Relaxed point defects in Ga2S3 (P-4m2)

Each is one defect in a periodic cell, named by the atoms that it adds and removes. Nearby atoms may have rearranged, and its site needn't be the most stable one. Unless it was free, the lattice is the bulk crystal's, which may come from another functional.

P in place of one S atom (Ga24PS35, charge -1), relaxed in r2SCAN+rVV10:
60
Lattice="-7.2546 -7.2546 0 0 -7.2546 10.7811 -7.2546 7.2546 10.7811" pbc="T T T"
Ga -5.463 -5.464 0.044
S -3.633 -1.901 1.346
S -7.27 -5.379 1.408
Ga -3.624 -0.007 2.754
Ga -7.172 -7.261 2.997
S -1.882 0 4.058
P -5.412 -7.25 4.319
S -7.268 -9.11 6.738
S -7.231 -5.423 6.722
S -7.235 -1.826 6.725
S -7.218 1.828 6.727
Ga -7.249 -7.264 7.93
Ga -7.263 -10.9 8.013
Ga -7.266 -3.629 7.992
Ga -7.255 0 7.956
S -9.154 0.001 9.35
S -5.365 -10.902 9.409
S -9.15 -7.253 9.352
S -5.359 -7.261 9.358
S -1.915 -7.261 9.355
S -9.158 -3.622 9.39
S -5.357 -3.628 9.388
S -1.918 -3.639 9.404
S -12.618 0.001 9.397
S -5.344 0.002 9.36
S -5.352 3.648 9.411
Ga -9.052 -5.452 10.75
Ga -9.053 -9.055 10.752
Ga -5.449 -9.064 10.756
Ga -5.451 -5.461 10.755
Ga -1.777 -5.477 10.779
Ga -12.719 -1.787 10.828
Ga -9.085 -1.786 10.775
Ga -5.465 -1.798 10.756
Ga -9.082 1.801 10.765
Ga -5.466 1.81 10.754
Ga -9.033 5.456 10.772
S -10.88 -5.355 12.119
S -7.255 -5.353 12.15
S -3.636 -5.36 12.127
S -7.255 -1.898 12.15
S -3.629 -1.895 12.122
S -7.257 1.902 12.145
S -7.257 -9.157 12.152
S -10.873 -1.874 12.159
S -10.87 1.886 12.152
S -7.274 5.375 12.191
Ga -10.876 -7.248 13.522
Ga -7.272 -7.258 13.562
Ga -7.255 0.008 13.569
Ga -10.961 0.013 13.714
S -9.088 -7.251 14.804
S -5.447 -7.249 14.778
S -9.027 0.001 14.825
S -5.413 0.003 14.785
S -7.233 -1.834 17.509
S -7.254 1.813 17.52
Ga -7.245 -3.627 18.786
Ga -7.249 -0.014 18.753
S -9.156 -3.626 20.163

P in place of one S atom (Ga24PS35, charge +1), loosely relaxed in r2SCAN+rVV10:
60
Lattice="-7.2546 -7.2546 0 0 -7.2546 10.7811 -7.2546 7.2546 10.7811" pbc="T T T"
S -3.66 -1.891 1.327
Ga -7.266 -7.293 2.737
Ga -3.631 -0.027 2.784
S -5.433 -7.287 3.958
S -1.805 -0.028 4.005
S -5.368 -0.015 4.132
S -7.326 -9.195 6.522
S -7.233 -5.307 6.515
S -7.182 -1.851 6.743
S -7.169 1.816 6.692
Ga -6.844 -7.259 7.342
Ga -7.157 0.002 7.932
Ga -7.255 -10.872 7.996
Ga -7.175 -3.644 8.009
S -2.053 -7.265 9.299
S -9.109 0.003 9.289
S -5.206 0.015 9.333
S -5.325 3.627 9.333
S -5.381 -10.851 9.401
S -9.078 -3.694 9.443
S -5.327 -3.656 9.456
S -1.881 -3.554 9.467
P -6.3 -7.256 9.659
S -8.451 -7.258 9.791
Ga -1.847 -5.492 10.715
Ga -12.723 -1.797 10.688
Ga -9.037 -1.767 10.711
Ga -5.424 -1.752 10.748
Ga -9.048 1.794 10.707
Ga -5.424 1.817 10.725
Ga -5.599 -9.155 10.921
Ga -5.589 -5.37 10.941
Ga -8.969 -9.202 11.075
Ga -8.954 -5.302 11.055
S -7.275 -12.665 12.081
S -3.65 -5.396 12.13
S -10.884 -1.88 12.057
S -7.24 -1.839 12.122
S -10.896 1.885 12.063
S -7.243 1.914 12.101
S -7.282 5.348 12.076
S -10.9 -5.351 12.186
S -3.659 -1.868 12.213
S -7.235 -9.312 12.516
S -7.234 -5.202 12.518
Ga -10.875 0.002 13.487
Ga -10.897 -7.223 13.642
Ga -7.257 0.05 13.566
Ga -7.251 -7.258 13.775
S -9.095 0.033 14.771
S -9.12 -7.245 14.938
S -5.471 0.066 14.852
S -7.329 -1.834 17.451
S -7.401 1.847 17.511
Ga -7.248 -3.628 18.724
Ga -7.353 -0.017 18.684
S -12.654 -7.265 20.047
S -9.171 -3.642 20.11
Ga -12.721 -5.5 21.471
Ga -9.105 -1.811 21.479

P in place of one S atom (Ga24PS35, atomic moments summing to 0.5 μB), loosely relaxed in r2SCAN+rVV10:
60
Lattice="-7.2546 -7.2546 0 0 -7.2546 10.7811 -7.2546 7.2546 10.7811" pbc="T T T"
S -3.634 -1.933 1.346
Ga -7.255 -7.278 2.805
Ga -3.619 -0.059 2.787
S -5.42 -7.244 4.02
S -1.815 -0.091 4.045
S -5.414 -0.082 4.058
S -7.342 -9.093 6.742
S -7.354 -5.485 6.67
S -7.328 -1.791 6.659
Ga -7.176 -3.635 7.848
Ga -7.224 0.002 7.942
Ga -7.348 -10.887 8.005
Ga -7.274 -7.266 7.97
S -5.429 -10.902 9.39
S -9.154 -7.252 9.414
S -5.366 -7.309 9.371
S -1.915 -7.256 9.378
S -9.012 -3.619 9.428
P -5.412 -3.633 9.449
S -2.025 -3.629 9.45
S -9.136 -0.004 9.359
S -5.338 0.043 9.374
S -5.315 3.642 9.37
Ga -12.697 -1.794 10.743
Ga -9.05 1.796 10.749
Ga -5.483 -9.084 10.779
Ga -9.077 -9.04 10.825
Ga -5.409 -5.512 10.795
Ga -1.814 -5.48 10.808
Ga -9.013 -5.446 10.805
Ga -9.006 -1.78 10.786
Ga -5.409 -1.752 10.798
Ga -5.437 1.834 10.765
S -10.866 -5.316 12.145
S -10.87 -1.883 12.119
S -10.887 1.896 12.117
S -7.254 1.924 12.149
S -7.241 5.353 12.144
S -7.255 -12.62 12.179
S -7.267 -9.176 12.2
S -7.214 -5.366 12.2
S -3.606 -5.402 12.209
S -7.22 -1.871 12.201
S -3.616 -1.856 12.227
Ga -10.877 0.007 13.53
Ga -7.24 -7.262 13.61
Ga -10.879 -7.191 13.581
Ga -7.239 0.041 13.589
S -9.069 -7.169 14.833
S -9.079 0.016 14.801
S -5.429 0.097 14.842
S -7.22 -5.423 17.496
S -7.266 -1.828 17.499
S -7.354 1.825 17.521
Ga -7.278 -0.01 18.735
Ga -7.236 -3.628 18.765
S -12.613 -7.25 20.125
S -9.155 -3.63 20.158
Ga -12.726 -5.473 21.543
Ga -9.057 -1.811 21.543
